Relaxed structures: amorphous SiO2/HfO2 with an oxide layer of 75% Cs and 25% Rb

Each slab has the added oxide between SiO2 below and HfO2 above. Learned potentials melted, quenched and relaxed it. DFT then relaxed only its middle, for up to 12 steps.

A slab (Cs6Hf24O100Rb2Si24), relaxed in r2SCAN:
156
Lattice="10.5 0 0 0 10.5 0 0 0 30" pbc="T T F"
O 0.204 5.249 5.191
O 2.096 7.242 5.325
O 9.776 2.42 5.446
O 10 7.893 5.547
O 7.37 8.236 5.53
O 7.091 1.838 5.592
O 4.869 7.239 5.661
O 8.949 10.359 5.655
Si 0.604 6.722 5.812
Si 10.411 3.842 6.028
Si 8.625 1.405 6.078
Si 8.78 8.806 6.128
O 4.255 3.054 6.197
Si 3.409 7.758 6.169
O 3.461 9.398 6.194
Si 6.324 7.329 6.382
Si 5.748 2.313 6.479
O 1.421 3.504 6.611
O 7.015 5.874 6.571
O 9.135 4.276 6.941
O 5.224 0.851 7
Si 2.862 2.906 7.118
Si 3.783 0.12 7.225
O 2.651 1.291 7.187
O 6.499 3.457 7.351
Si 7.624 4.631 7.395
O 0.657 6.54 7.429
O 3.221 7.095 7.648
O 8.755 1.414 7.721
O 6.136 8.044 7.846
O 8.639 8.682 7.777
Si 1.826 6.92 8.471
O 3.176 3.6 8.576
Si 7.291 8.768 8.736
O 3.758 9.966 8.686
O 7.843 4.937 8.959
O 7.026 10.352 8.984
Si 8.284 0.955 9.184
O 1.756 5.641 9.434
O 1.759 8.261 9.384
O 7.858 2.342 9.932
Si 2.613 4.37 9.944
Si 2.67 9.544 9.881
O 9.445 0.214 9.976
O 1.599 0.236 10.125
O 7.424 7.949 10.112
Cs 4.879 1.599 10.152
Si 7.587 3.941 10.219
O 6.039 4.016 10.559
O 1.63 3.436 10.823
O 3.729 4.965 10.879
Si 0.206 0.202 11.042
O 3.549 9.304 11.203
O 5.49 6.444 11.365
O 8.405 4.543 11.478
Si 6.606 7.576 11.499
Si 5.15 4.747 11.746
Cs 0.229 6.76 11.722
O 0.063 1.655 11.803
O 6.039 9.026 11.989
O 0.113 9.509 12.041
Si 1.182 2.739 12.237
O 4.49 3.339 12.496
O 7.774 6.939 12.497
Si 4.54 9.524 12.547
O 4.671 0.67 12.774
Si 7.761 5.312 12.804
O 2.382 1.952 12.975
O 6.248 4.852 13.069
O 0.514 3.81 13.257
Si 4 2.086 13.415
Cs 8.321 0.043 13.723
O 4.145 8.741 13.829
O 8.716 4.894 14.01
Si 10.276 4.641 14.477
Cs 1.526 8.675 14.574
O 0.45 6.054 14.787
O 4.19 2.206 14.963
Rb 1.522 1.82 15.925
O 10.289 3.953 15.928
Rb 4.566 4.907 16.082
O 9.546 0.148 16.234
Cs 5.091 9.851 16.37
Hf 0.294 5.806 16.979
O 9.883 7.612 17.024
O 2.172 6.382 17.116
O 1.798 9.967 17.194
Cs 8.001 2.694 17.501
Hf 10.366 9.495 17.482
O 9.294 5.288 18.37
O 1.201 4.629 18.743
O 6.439 4.995 18.66
O 6.63 8.094 18.706
O 3.809 8.379 18.731
O 3.905 1.353 18.764
O 3.747 4.677 18.815
O 1.293 1.431 18.891
O 1.274 8.257 18.98
Hf 7.668 6.468 19.081
Hf 2.686 6.6 19.092
Hf 2.595 10.067 19.119
Hf 2.658 3.028 19.334
O 9.683 9.987 19.423
O 9.387 2.955 20.051
Hf 10.33 4.753 20.204
Hf 5.305 8.372 20.25
Hf 5.264 4.722 20.298
Hf 10.463 1.34 20.352
O 9.272 6.715 20.4
Hf 5.243 1.272 20.464
O 4.198 6.565 20.459
Hf 10.498 8.283 20.454
O 4.038 10.044 20.588
O 6.475 2.945 20.736
O 3.98 3.014 20.77
O 1.329 6.483 20.755
O 6.654 6.46 20.828
O 1.315 10.077 20.843
O 6.532 10.152 20.774
O 1.284 3.07 20.857
O 0.156 1.291 22.465
O 5.405 1.29 22.466
O 0.156 4.789 22.462
O 5.405 4.79 22.468
O 0.154 8.295 22.464
O 5.405 8.289 22.464
O 2.684 1.294 22.659
O 7.934 1.287 22.665
O 2.684 4.793 22.661
O 7.932 4.786 22.661
O 2.683 8.295 22.657
O 7.933 8.291 22.663
Hf 1.57 3.043 22.948
Hf 1.569 6.544 22.945
Hf 6.819 6.538 22.95
Hf 1.566 10.044 22.945
Hf 6.818 3.037 22.951
Hf 6.819 10.039 22.951
Hf 9.406 4.788 24.048
Hf 4.153 8.293 24.048
Hf 4.153 1.291 24.051
Hf 9.406 1.289 24.053
Hf 4.155 4.792 24.052
Hf 9.405 8.292 24.051
O 0.201 3.043 24.421
O 5.45 3.039 24.424
O 0.202 6.544 24.418
O 5.452 6.543 24.424
O 0.197 10.044 24.42
O 5.444 10.039 24.418
O 3.008 3.043 24.477
O 8.259 3.04 24.478
O 3.009 6.544 24.472
O 8.261 6.538 24.473
O 3.002 10.043 24.475
O 8.254 10.04 24.483

A slab (Cs6Hf24O100Rb2Si24), relaxed in r2SCAN:
156
Lattice="10.5 0 0 0 10.5 0 0 0 30" pbc="T T F"
O 5.003 0.852 5.141
O 7.592 0.254 5.151
O 8.409 8.034 5.156
O 2.281 0.068 5.428
O 10.147 10.115 5.377
O 7.334 5.437 5.528
O 4.732 4.597 5.591
O 6.743 2.852 5.697
Si 8.635 9.6 5.679
Si 6.46 1.243 5.811
Si 3.574 0.929 5.94
O 3.147 2.494 5.895
O 2.041 4.934 5.865
O 9.927 5.965 5.961
Si 8.407 6.592 5.987
Si 6.264 4.363 6.146
Si 3.355 4.049 6.279
Si 0.918 10.482 6.326
Si 0.693 5.272 6.732
O 0.814 1.424 7.048
O 8.428 9.501 7.288
O 3.861 0.274 7.415
O 6.341 0.931 7.404
O 0.218 3.897 7.397
O 7.872 6.981 7.479
O 0.94 9.397 7.53
O 5.873 8.886 7.595
O 6.105 4.55 7.778
O 3.555 4.084 7.905
O 1.153 6.205 7.96
Si 7.405 8.448 7.983
Si 0.314 2.493 8.138
Si 5.293 10.36 8.056
O 9.287 2.164 8.531
Si 4.897 4.13 8.819
Si 0.499 9.334 9.078
O 5.341 2.696 9.408
Si 0.767 6.495 9.475
O 10.448 7.877 9.475
O 9.807 10.321 9.496
O 1.17 2.365 9.552
O 7.567 8.597 9.571
O 5.035 10.351 9.627
Si 8.982 1.167 9.754
O 1.842 9.691 9.927
O 7.408 1.115 9.992
O 4.715 5.069 10.128
O 10.444 5.32 10.234
O 2.149 6.726 10.285
Si 6.395 2.273 10.558
O 5.852 7.267 10.869
O 9.649 1.75 11.124
Si 0.732 2.106 11.121
O 7.273 3.46 11.148
Si 7.164 8.237 11.124
Si 5.173 10.456 11.221
Si 5.142 5.958 11.427
Si 2.201 9.901 11.481
O 5.504 1.486 11.67
Si 0 4.915 11.816
O 6.349 9.543 11.79
O 1.493 0.847 11.866
Si 2.235 6.917 11.886
O 3.753 10.063 11.864
O 0.826 3.487 11.967
O 8.31 7.867 12.102
O 3.744 6.397 12.256
O 1.848 8.482 12.253
O 9.025 4.893 12.446
O 6.163 5.28 12.491
Si 7.472 4.233 12.611
O 1.044 5.985 12.55
Cs 8.256 0.603 13.554
O 7.408 3.357 13.893
Cs 9.966 7.733 14.497
Cs 5.049 8.102 14.546
Cs 2.641 4.64 15.502
O 2.281 8.099 15.544
O 9.424 0.432 16.1
Cs 1.776 0.687 16.282
Cs 6.75 2.13 16.622
O 7.039 9.161 16.604
O 5.95 6.425 17.038
O 1.084 6.02 17.449
Hf 2.092 7.713 17.409
Hf 8.758 9.784 17.435
O 4.314 3.384 17.603
Rb 8.896 5.522 17.563
O 10.483 8.664 17.749
Hf 6.053 8.14 18.036
O 4.081 8.513 18.07
Hf 5.19 5.024 18.343
O 3.372 6.152 18.411
O 6.987 4.129 18.782
O 7.972 0.347 18.876
O 2.803 0.761 18.894
O 8.126 7.852 18.884
O 1.919 3.646 19.171
Hf 3.63 2.534 19.433
Hf 1.635 5.548 19.479
O 1.78 7.951 19.495
O 5.632 6.667 19.669
Hf 10.181 8.259 19.782
O 5.579 1.675 20.062
O 10.34 6.274 20.052
Hf 3.78 7.611 20.131
O 5.903 9.013 20.139
O 4.78 4.141 20.196
O 0.248 10.126 20.252
Hf 2.085 0.129 20.64
Hf 6.935 0.322 20.58
Rb 10.456 2.706 20.719
Hf 6.662 3.633 20.698
Hf 7.22 7.351 20.762
O 2.944 6.007 20.998
O 2.792 1.944 21.204
O 7.924 2.073 21.188
O 7.728 5.452 21.155
O 8.381 8.979 21.192
O 3.262 9.179 21.234
O 1.575 0.315 22.836
O 6.822 0.319 22.849
O 1.579 3.82 22.836
O 6.828 3.823 22.847
O 1.576 7.324 22.84
O 6.823 7.326 22.852
O 4.104 0.317 23.042
O 9.351 0.316 23.045
O 4.108 3.819 23.037
O 9.355 3.821 23.041
O 4.106 7.319 23.034
O 9.352 7.321 23.041
Hf 2.994 2.067 23.319
Hf 8.242 2.068 23.33
Hf 2.992 5.568 23.318
Hf 8.24 5.569 23.333
Hf 2.989 9.067 23.321
Hf 8.236 9.069 23.335
Hf 0.331 0.315 24.425
Hf 5.576 0.317 24.434
Hf 0.332 3.817 24.424
Hf 5.577 3.817 24.43
Hf 0.327 7.317 24.426
Hf 5.572 7.318 24.434
O 1.625 2.065 24.79
O 6.872 2.07 24.802
O 1.626 5.564 24.793
O 6.872 5.566 24.808
O 1.625 9.07 24.8
O 6.872 9.073 24.813
O 4.43 2.069 24.853
O 9.685 2.069 24.853
O 4.429 5.571 24.85
O 9.684 5.571 24.855
O 4.429 9.065 24.853
O 9.683 9.066 24.857

A slab (Cs6Hf24O100Rb2Si24), relaxed in r2SCAN:
156
Lattice="10.5 0 0 0 10.5 0 0 0 30" pbc="T T F"
O 1.678 7.81 5.02
O 2.26 10.498 5.253
O 1.025 2.388 5.463
O 1.518 5.007 5.518
O 9.948 6.637 5.486
O 4.038 8.484 5.672
O 7.526 5.428 5.791
Si 1.042 6.544 5.802
Si 2.509 8.99 5.778
Si 2.102 1.363 6.128
O 3.497 2.172 6.118
O 5.747 3.474 6.193
Si 0.705 3.779 6.238
O 9.637 4.157 6.211
O 5.216 6.1 6.153
O 5.687 0.768 6.278
Si 9.001 5.64 6.34
Si 6.244 4.941 6.639
Si 4.978 2.168 6.733
Si 4.938 7.596 6.681
O 6.199 8.6 6.953
O 2.074 9.091 7.331
O 1.365 6.654 7.401
Si 6.011 10.142 7.419
O 1.629 1.094 7.677
O 0.963 3.523 7.84
O 8.922 6.267 7.832
O 4.189 7.248 8.049
O 7.383 0.137 8.087
O 9.574 1.588 8.136
O 6.573 4.87 8.246
Si 1.471 7.997 8.326
O 4.911 2.234 8.376
O 4.709 10.22 8.445
Si 0.591 2.062 8.48
O 10.448 8.305 8.753
Si 8.236 1.189 8.955
Si 9.479 7.053 9.121
O 7.481 2.574 9.18
Si 4.643 1.021 9.432
Si 6.946 4.024 9.578
Si 3.857 7.195 9.637
O 2.338 7.835 9.676
O 3.711 5.619 9.993
O 10.352 5.93 9.977
O 0.664 2.094 10.087
O 8.321 7.634 10.106
O 8.626 0.417 10.301
O 3.337 1.382 10.332
O 5.802 0.78 10.529
O 5.68 3.908 10.545
O 8.131 4.665 10.492
O 4.783 7.903 10.73
Si 9.519 5.163 11.14
Si 4.494 4.832 11.174
Si 0.385 2.337 11.646
O 3.416 3.743 11.718
Si 8.258 7.71 11.749
Si 3.306 2.148 11.784
O 10.317 3.889 11.817
Si 8.633 0.269 11.889
Si 5.708 0.491 12.138
O 9.191 6.385 12.204
O 8.904 9.18 12.228
O 5.001 5.778 12.334
O 9.841 1.288 12.351
O 1.79 1.997 12.414
O 6.84 7.524 12.418
Si 5.098 7.758 12.467
O 7.274 0.829 12.613
O 5.317 9.551 12.613
O 4.543 1.559 12.675
Rb 1.669 6.937 12.692
Cs 7.256 4.545 13.925
O 0.489 5.763 14.838
O 10.31 7.078 15.11
Cs 0.132 2.137 15.251
Cs 8.171 9.133 15.784
Cs 3.371 3.882 16.065
O 6.258 3.402 16.392
Cs 2.353 9.166 16.374
O 9.259 4.263 16.568
Hf 10.363 5.93 16.819
O 8.565 1.418 17.097
O 1.913 1.736 17.329
O 1.707 6.551 17.354
Cs 5.515 6.564 17.374
Hf 7.791 3.292 17.469
O 8.909 7.01 17.651
Rb 5.255 1.066 18.057
O 7.385 9.861 18.782
O 3.457 4.765 18.884
O 7.25 4.754 18.881
O 0.075 10.175 18.873
Hf 8.782 0.783 18.985
O 3.127 10.342 18.964
Hf 1.582 1.168 19.105
O 0.065 5.314 19.066
Hf 2.232 6.311 19.242
O 3.775 7.595 19.29
O 7.528 2.292 19.377
O 10.201 2.281 19.517
Hf 8.507 6.304 19.477
O 6.774 7.249 19.777
O 5.153 2.571 20.371
O 2.006 2.668 20.401
O 1.545 7.87 20.405
Hf 0.223 3.907 20.543
Hf 7.119 8.99 20.547
Hf 3.406 9.134 20.471
Hf 6.783 3.729 20.618
Hf 3.671 3.813 20.61
O 9.073 7.813 20.661
Hf 0.072 9.134 20.658
O 8.796 4.788 21.035
O 5.292 9.828 20.965
O 8.792 10.401 21.025
O 5.311 5.038 21.135
O 1.862 5.14 21.064
O 1.717 10.381 21.111
O 0.053 3.854 22.735
O 3.55 3.852 22.731
O 7.053 3.853 22.733
O 0.053 9.108 22.719
O 3.552 9.103 22.72
O 7.049 9.105 22.721
O 0.052 1.133 22.916
O 3.551 1.129 22.915
O 7.052 1.129 22.919
O 0.052 6.379 22.915
O 3.552 6.376 22.926
O 7.053 6.377 22.924
Hf 1.801 0.014 23.202
Hf 5.3 0.013 23.201
Hf 8.802 0.016 23.201
Hf 1.801 5.262 23.215
Hf 5.302 5.263 23.216
Hf 8.803 5.262 23.217
Hf 0.052 2.595 24.314
Hf 3.552 2.595 24.311
Hf 7.052 2.595 24.313
Hf 0.053 7.85 24.302
Hf 3.552 7.851 24.307
Hf 7.053 7.851 24.307
O 1.802 1.446 24.733
O 5.3 1.446 24.731
O 8.802 1.446 24.735
O 1.803 3.888 24.687
O 5.301 3.888 24.686
O 8.801 3.888 24.689
O 1.797 6.701 24.737
O 5.302 6.701 24.74
O 8.806 6.702 24.737
O 1.801 9.141 24.673
O 5.3 9.142 24.674
O 8.798 9.141 24.67

A slab (Cs6Hf24O100Rb2Si24), relaxed in r2SCAN:
156
Lattice="10.5 0 0 0 10.5 0 0 0 30" pbc="T T F"
O 0.426 2.668 5.022
O 3.056 2.138 5.144
O 5.72 2.302 5.087
O 8.345 2.953 5.175
O 6.562 4.777 5.653
Si 6.883 3.196 5.782
Si 4.426 1.811 5.935
Si 9.728 3.36 5.883
Si 1.737 2.535 5.978
O 10.031 4.957 6.008
O 4.343 6.039 5.977
O 3.531 8.483 6.055
O 1.696 6.511 6.156
O 4.562 0.267 6.312
Si 3.181 6.99 6.557
O 1.871 3.975 6.746
Si 5.746 5.693 6.702
Si 0.891 5.282 6.848
O 1.403 1.349 7.054
O 6.633 6.939 7.19
Si 4.098 9.515 7.178
O 4.299 2.592 7.358
O 6.863 2.815 7.377
O 9.836 2.84 7.437
O 9.449 0.381 7.912
Si 0.095 1.511 8.01
O 5.412 4.876 8.063
O 5.341 8.984 8.067
Si 5.512 3.273 8.177
O 3.284 7.019 8.192
O 7.892 8.933 8.239
O 2.936 9.624 8.33
O 0.522 5.616 8.386
Si 6.588 8.017 8.394
Si 8.505 10.195 8.992
Si 2.756 8.236 9.153
O 1.198 7.968 9.444
O 0.634 1.566 9.56
O 7.454 0.75 9.657
O 5.28 2.922 9.725
Si 0.596 6.482 9.731
O 6.546 7.329 9.87
O 9.404 9.619 10.188
O 9.667 6.759 10.441
O 3.647 8.107 10.465
O 2.683 0.249 10.847
O 1.535 5.695 10.777
Si 1.371 1.221 10.984
O 6.314 4.931 11.065
O 5.449 0.131 11.151
Si 6.867 0.903 11.178
Si 5.532 3.513 11.238
Si 6.482 6.516 11.285
O 6.665 2.414 11.744
Si 9.453 10.013 11.736
O 1.803 2.509 11.811
Si 3.979 0.215 11.88
O 0.237 0.47 11.954
Si 9.4 7.076 12.017
Si 3.839 7.851 12.04
O 8.042 0.247 12.142
O 4.243 3.713 12.162
O 7.829 6.724 12.185
O 5.245 7.061 12.188
Si 1.592 5.843 12.405
O 9.609 8.616 12.53
O 2.579 7.107 12.701
O 3.924 9.309 12.727
O 3.895 1.42 12.874
O 0.021 6.23 12.853
Si 2.9 2.937 13.027
O 2.061 4.557 13.14
Cs 9.83 3.261 14.1
O 2.603 2.646 14.572
Cs 4.598 5.344 14.986
Cs 2.131 10.065 15.073
Cs 7.056 9.446 15.317
O 7.456 6.878 16.143
O 2.679 7.685 16.243
Cs 10.333 7.148 17.236
Rb 1.691 2.854 17.49
O 5.249 8.415 17.527
O 8.291 0.283 17.599
O 4.957 5.813 17.708
Hf 6.641 6.934 17.851
Hf 3.543 7.289 17.881
Cs 5.192 0.746 17.989
O 2.139 5.725 18.358
O 7.73 5.357 18.833
O 7.734 8.255 19.156
Hf 8.642 10.311 19.364
O 2.773 8.525 19.47
O 10.479 0.999 19.558
O 10.418 3.763 19.732
O 10.276 8.965 19.695
O 3.044 0.744 19.794
O 3.034 3.41 19.781
Rb 5.446 4.498 20.059
Hf 1.766 4.962 20.112
Hf 1.435 10.188 20.181
O 6.661 10.244 20.175
Hf 8.929 5.116 20.322
O 5.241 7.186 20.295
O 0.13 6.25 20.451
O 8.377 1.387 21
Hf 6.8 8.194 20.957
Hf 10.227 2.353 21.223
O 2.967 6.051 21.204
Hf 3.535 7.877 21.23
Hf 3.044 2.133 21.261
O 5.099 2.048 21.425
O 8.281 6.739 21.362
Hf 10.047 7.887 21.386
O 1.328 1.024 21.712
Hf 6.626 0.894 21.768
O 1.48 3.602 21.848
O 8.699 3.821 21.812
O 1.512 8.799 21.783
O 5.11 9.22 21.917
O 8.512 9.239 21.855
O 3.276 2.493 23.486
O 6.784 2.491 23.49
O 10.274 2.493 23.49
O 3.275 7.745 23.48
O 6.779 7.74 23.482
O 10.273 7.744 23.479
O 3.273 5.017 23.683
O 6.776 5.017 23.682
O 10.272 5.018 23.682
O 3.278 10.271 23.676
O 6.777 10.268 23.671
O 10.273 10.271 23.674
Hf 1.521 3.904 23.972
Hf 5.024 3.905 23.974
Hf 8.524 3.9 23.977
Hf 1.523 9.157 23.96
Hf 5.026 9.154 23.963
Hf 8.525 9.151 23.959
Hf 3.276 1.24 25.069
Hf 6.777 1.233 25.069
Hf 10.274 1.236 25.069
Hf 3.272 6.493 25.066
Hf 6.775 6.49 25.068
Hf 10.272 6.492 25.066
O 1.526 2.53 25.444
O 5.024 2.531 25.443
O 1.521 7.784 25.432
O 5.02 7.785 25.438
O 8.524 7.783 25.438
O 1.524 0.089 25.488
O 5.029 0.089 25.492
O 8.523 0.084 25.489
O 8.525 2.528 25.451
O 1.521 5.343 25.496
O 5.024 5.345 25.495
O 8.522 5.341 25.499

A slab (Cs6Hf24O100Rb2Si24), relaxed in r2SCAN:
156
Lattice="10.5 0 0 0 10.5 0 0 0 30" pbc="T T F"
O 8.34 2.939 5.002
O 9.342 5.638 5.241
O 2.795 9.296 5.432
O 4.373 0.968 5.59
O 0.444 3.66 5.6
O 0.24 7.899 5.566
Si 9.357 4.074 5.688
O 2.63 5.498 5.706
O 7.881 7.636 5.962
O 5.598 9.187 6.012
O 5.832 3.13 6.13
Si 9.432 7.019 6.109
Si 4.148 9.952 6.137
O 2.979 3.093 6.207
Si 1.805 4.212 6.332
O 5.072 6.774 6.3
Si 1.552 8.604 6.305
Si 4.413 2.364 6.438
Si 7.42 2.819 6.41
Si 6.339 7.835 6.576
Si 3.541 6.37 6.755
O 8.438 3.956 7.086
O 2.469 7.542 7.169
O 0.802 9.751 7.168
O 7.462 1.465 7.343
O 9.897 6.681 7.649
O 3.784 10.035 7.73
O 1.189 4.68 7.789
O 4.423 2.023 8.027
O 3.766 5.393 8.029
O 6.7 7.83 8.154
Si 0.62 0.262 8.408
O 9.77 1.144 8.394
O 1.883 1.278 8.408
Si 3.447 0.871 8.591
Si 0.252 5.694 8.65
Si 8.202 1.289 8.798
O 8.006 2.819 9.447
Si 3.245 5.923 9.491
O 1.587 6.322 9.516
Si 6.211 7.073 9.547
O 9.651 4.959 9.602
O 7.004 5.577 9.562
O 7.659 0.065 9.665
O 4.56 6.894 9.795
O 0.877 10.016 9.842
Si 8.104 4.395 9.898
O 3.895 0.645 10.117
O 9.178 8.307 10.084
O 3.249 4.714 10.546
Si 7.971 9.161 10.573
O 6.628 8.158 10.664
Rb 0.712 3.046 10.757
O 5.567 3.608 11.351
O 8.113 4.189 11.535
Si 0.816 10.218 11.452
Si 3.61 0.97 11.681
Si 4.023 3.929 11.727
O 10.163 0.859 11.801
O 3.172 2.544 11.8
O 2.28 0.118 12.022
O 8.082 9.686 12.136
Si 6.845 3.603 12.392
Cs 9.513 6.662 12.469
O 0.175 9.161 12.499
O 4.832 0.717 12.666
Si 9.401 10.284 12.905
O 7.037 2.135 13.023
O 3.932 4.785 13.084
O 6.522 4.68 13.568
Si 5.76 1.424 13.885
Si 5.022 4.423 14.322
O 9.316 0.145 14.395
O 4.918 2.78 14.365
O 6.042 0.421 15.022
Rb 5.44 8.324 15.02
O 4.854 5.31 15.575
Cs 9.484 2.445 16.169
Cs 7.48 5.801 17.023
Cs 8.278 9.626 17.074
Cs 2.91 6.763 17.227
Cs 2.968 0.65 17.32
O 0.19 0.779 17.741
O 5.705 7.849 17.689
O 1.719 9.053 19.358
O 1.434 2.804 19.487
O 6.702 5.909 19.538
O 6.821 9.873 19.514
Hf 0.133 1.028 19.64
O 4.196 2.585 19.636
O 6.673 2.617 19.586
O 9.417 2.763 19.561
O 1.453 6.079 19.582
O 4.223 6.053 19.615
O 9.459 6.124 19.581
Hf 5.528 7.886 19.625
O 4.311 9.708 19.62
O 9.606 9.55 19.706
Hf 5.545 0.886 20.123
Hf 5.494 4.323 20.093
Hf 0.272 4.402 20.079
Hf 0.302 7.824 20.087
O 1.729 0.769 20.952
Hf 2.851 9.508 21.045
Hf 2.781 2.568 21.09
Hf 8.088 2.618 21.144
Hf 8.055 6.126 21.103
O 6.986 7.888 21.101
Hf 8.126 9.65 21.107
Hf 2.869 6.126 21.159
O 6.919 0.902 21.542
O 9.43 0.937 21.5
O 6.919 4.347 21.491
O 1.685 4.358 21.478
O 4.189 7.841 21.503
O 4.165 0.871 21.628
O 4.183 4.353 21.611
O 9.444 4.376 21.6
O 1.639 7.807 21.562
O 9.423 7.83 21.626
O 3.029 2.613 23.266
O 8.281 2.613 23.256
O 3.03 6.112 23.267
O 8.282 6.113 23.256
O 3.029 9.615 23.267
O 8.28 9.614 23.257
O 0.308 2.61 23.456
O 5.555 2.609 23.461
O 0.309 6.11 23.454
O 5.555 6.108 23.46
O 0.307 9.608 23.458
O 5.555 9.609 23.461
Hf 9.694 0.859 23.741
Hf 9.694 4.359 23.741
Hf 9.695 7.859 23.741
Hf 4.442 0.859 23.753
Hf 4.442 4.358 23.753
Hf 4.443 7.858 23.752
Hf 1.777 2.608 24.849
Hf 7.031 2.608 24.843
Hf 1.777 6.108 24.848
Hf 7.031 6.108 24.842
Hf 1.777 9.608 24.849
Hf 7.031 9.607 24.843
O 3.071 0.862 25.226
O 8.324 0.861 25.213
O 3.071 4.359 25.224
O 8.324 4.361 25.212
O 3.072 7.861 25.223
O 8.323 7.86 25.211
O 0.631 0.859 25.269
O 5.884 0.858 25.274
O 0.63 4.36 25.27
O 5.884 4.358 25.274
O 0.63 7.857 25.271
O 5.884 7.858 25.274

A slab (Cs6Hf24O100Rb2Si24), relaxed in r2SCAN:
156
Lattice="10.5 0 0 0 10.5 0 0 0 30" pbc="T T F"
O 6.88 1.986 5.213
O 9.453 3.037 5.203
O 0.9 5.006 5.307
O 8.8 5.603 5.427
O 7.811 8.13 5.448
O 8.746 0.333 5.586
O 3.539 5.602 5.604
O 6.226 5.941 5.707
Si 8.409 1.913 5.789
Si 9.922 4.499 5.823
O 1.839 7.519 5.817
O 4.389 0.881 5.866
O 4.967 3.49 5.912
Si 7.684 6.596 6.05
Si 5.539 1.998 6.136
Si 2.026 5.938 6.07
O 10.185 8.838 6.136
O 2.057 10.131 6.118
Si 4.941 5.082 6.223
Si 8.664 9.329 6.197
Si 1.22 8.806 6.56
Si 3.386 0.126 6.907
O 8.416 2.32 7.36
O 10.035 4.465 7.452
O 3.985 9.291 7.593
O 5.978 1.661 7.682
O 1.813 5.718 7.671
O 7.998 6.759 7.664
O 8.048 9.364 7.717
O 4.933 5.23 7.826
O 3.024 1.074 8.15
O 1.68 3.224 8.249
O 1.264 8.725 8.181
Si 0.859 4.606 8.366
O 5.887 7.891 8.375
Si 7.259 2.281 8.476
Si 7.469 8.053 8.516
Si 4.512 8.521 8.894
Si 2.755 2.362 9.047
O 6.717 3.741 9.048
Si 5.215 4.373 9.139
O 4.134 3.191 9.346
O 3.341 7.427 9.479
O 7.654 1.39 9.721
Si 1.607 8.169 9.656
O 0.374 4.719 9.89
O 8.234 8.048 9.906
O 4.763 9.395 10.237
O 5.119 5.478 10.343
O 0.973 6.951 10.382
O 2.157 1.94 10.46
O 1.609 9.51 10.528
O 9.957 1.774 10.844
Si 3.862 6.401 10.866
Si 8.414 1.288 11.18
O 2.731 5.324 11.207
Si 1.081 5.269 11.299
Cs 8.129 4.968 11.439
Si 7.978 8.629 11.42
Si 0.898 2.11 11.497
O 8.417 10.183 11.522
O 6.477 8.151 11.679
Si 4.944 9.023 11.949
O 0.968 3.643 12.038
O 4.197 7.431 12.012
Si 1.794 9.814 12.138
Cs 4.688 2.009 12.333
O 7.73 2.177 12.283
O 8.983 7.794 12.369
O 3.355 9.742 12.414
O 1.23 0.839 12.506
O 0.383 6.014 12.574
O 0.913 8.723 12.957
O 5.658 9.975 13.033
Si 10.371 7.468 13.207
Rb 7.754 0.505 14.544
O 10.014 7.271 14.717
Cs 7.049 7.109 14.876
Cs 4.436 10.091 15.78
Cs 10.265 4.602 15.924
Cs 5.403 3.622 16.248
Rb 10.387 9.55 16.191
O 7.55 9.063 16.733
O 2.987 1.86 16.884
O 7.843 1.949 16.976
O 2.337 8.955 17.034
O 7.768 5.384 17.068
Hf 2.405 2.117 18.606
Hf 7.301 8.959 18.569
O 6.066 0.196 18.692
O 1.085 3.76 18.737
O 3.697 3.932 18.709
O 6.087 7.211 18.707
Hf 7.506 1.736 18.78
O 0.929 6.951 18.797
O 3.463 7.034 18.834
Hf 2.139 8.689 18.827
O 1.273 0.286 18.87
Hf 7.454 5.642 18.884
O 6.539 3.651 18.956
O 8.7 10.332 19.234
Hf 2.436 5.407 19.304
O 8.592 7.514 19.277
O 9.181 2.17 19.869
O 3.835 1.778 20.023
O 9.113 5.164 20.017
O 3.703 9.161 20.124
Hf 10.349 0.338 20.263
Hf 5.029 3.672 20.309
Hf 10.16 7.008 20.314
Hf 4.885 7.226 20.328
Hf 5.008 0.177 20.408
Hf 10.369 3.642 20.367
O 0.608 8.896 20.668
O 3.75 5.409 20.775
O 6.23 5.502 20.777
O 6.211 8.912 20.821
O 6.255 1.903 20.857
O 1.034 1.971 20.871
O 1.037 5.413 20.867
O 5.06 0.184 22.477
O 10.309 0.182 22.474
O 5.059 3.682 22.478
O 10.308 3.677 22.47
O 5.059 7.182 22.477
O 10.306 7.181 22.47
O 2.339 0.181 22.668
O 7.589 0.186 22.672
O 2.339 3.683 22.665
O 7.587 3.684 22.671
O 2.338 7.182 22.67
O 7.588 7.185 22.677
Hf 1.224 1.931 22.951
Hf 6.473 1.935 22.961
Hf 1.226 5.43 22.952
Hf 6.476 5.434 22.962
Hf 1.226 8.932 22.953
Hf 6.476 8.936 22.96
Hf 3.811 0.181 24.06
Hf 9.063 0.184 24.06
Hf 3.809 3.682 24.061
Hf 9.063 3.682 24.058
Hf 3.812 7.181 24.062
Hf 9.066 7.182 24.061
O 5.109 1.932 24.437
O 10.361 1.933 24.43
O 5.11 5.433 24.436
O 10.361 5.43 24.427
O 5.11 8.931 24.433
O 10.362 8.927 24.429
O 2.666 1.934 24.477
O 7.918 1.935 24.485
O 2.667 5.431 24.482
O 7.92 5.433 24.488
O 2.667 8.933 24.483
O 7.92 8.938 24.487
